Relaxed crystal structures

Pd5GaI2 (I4/mmm), relaxed in r2SCAN+rVV10:
{"group": "I4/mmm", "cell": {"a": 4.065, "c": 19.776}, "sites": [["Pd", "2a", 0, 0, 0], ["Pd", "8g", 0, 0.5, 0.0878], ["Ga", "2b", 0, 0, 0.5], ["I", "4e", 0, 0, 0.1814]]}

Pd2HfGa (Fm-3m), relaxed in r2SCAN+rVV10:
{"group": "Fm-3m", "cell": {"a": 6.348}, "sites": [["Hf", "4a", 0, 0, 0], ["Ga", "4b", 0.5, 0.5, 0.5], ["Pd", "8c", 0.25, 0.25, 0.25]]}

Pd4Zn2GaAl (R-3m), relaxed in r2SCAN+rVV10:
{"group": "R-3m", "cell": {"a": 4.299, "c": 20.971}, "sites": [["Ga", "3a", 0, 0, 0], ["Al", "3b", 0, 0, 0.5], ["Zn", "6c", 0, 0, 0.2492], ["Pd", "6c", 0, 0, 0.1252], ["Pd", "6c", 0, 0, 0.3754]]}

ScPd2Ga (Fm-3m), relaxed in r2SCAN+rVV10:
{"group": "Fm-3m", "cell": {"a": 6.314}, "sites": [["Sc", "4a", 0, 0, 0], ["Ga", "4b", 0.5, 0.5, 0.5], ["Pd", "8c", 0.25, 0.25, 0.25]]}

PdGaSi (F-43m), relaxed in LDA:
{"group": "F-43m", "cell": {"a": 5.77}, "sites": [["Pd", "4a", 0, 0, 0], ["Ga", "4c", 0.25, 0.25, 0.25], ["Si", "4d", 0.75, 0.75, 0.75]]}

PdGaGe (F-43m), relaxed in r2SCAN+rVV10:
{"group": "F-43m", "cell": {"a": 5.932}, "sites": [["Pd", "4a", 0, 0, 0], ["Ga", "4c", 0.25, 0.25, 0.25], ["Ge", "4d", 0.75, 0.75, 0.75]]}

Pd4Ga3Si (R3), relaxed in r2SCAN+rVV10:
{"group": "R3", "cell": {"a": 6.936, "c": 8.297}, "sites": [["Pd", "3a", 0, 0, 0.14], ["Pd", "9b", 0.361, 0.4341, 0.2966], ["Si", "3a", 0, 0, 0.8466], ["Ga", "9b", 0.2902, 0.8903, 0.0557]]}

Pd4GaSi3 (R3), relaxed in r2SCAN+rVV10:
{"group": "R3", "cell": {"a": 6.801, "c": 8.415}, "sites": [["Pd", "3a", 0, 0, 0.146], ["Pd", "9b", 0.3622, 0.4314, 0.2703], ["Ga", "3a", 0, 0, 0.8374], ["Si", "9b", 0.2944, 0.8994, 0.0418]]}

SrPd2Ga3 (P6/mmm), relaxed in r2SCAN+rVV10:
{"group": "P6/mmm", "cell": {"a": 5.507, "c": 4.2}, "sites": [["Sr", "1a", 0, 0, 0], ["Pd", "2c", "1/3", "2/3", 0], ["Ga", "3g", 0.5, 0, 0.5]]}
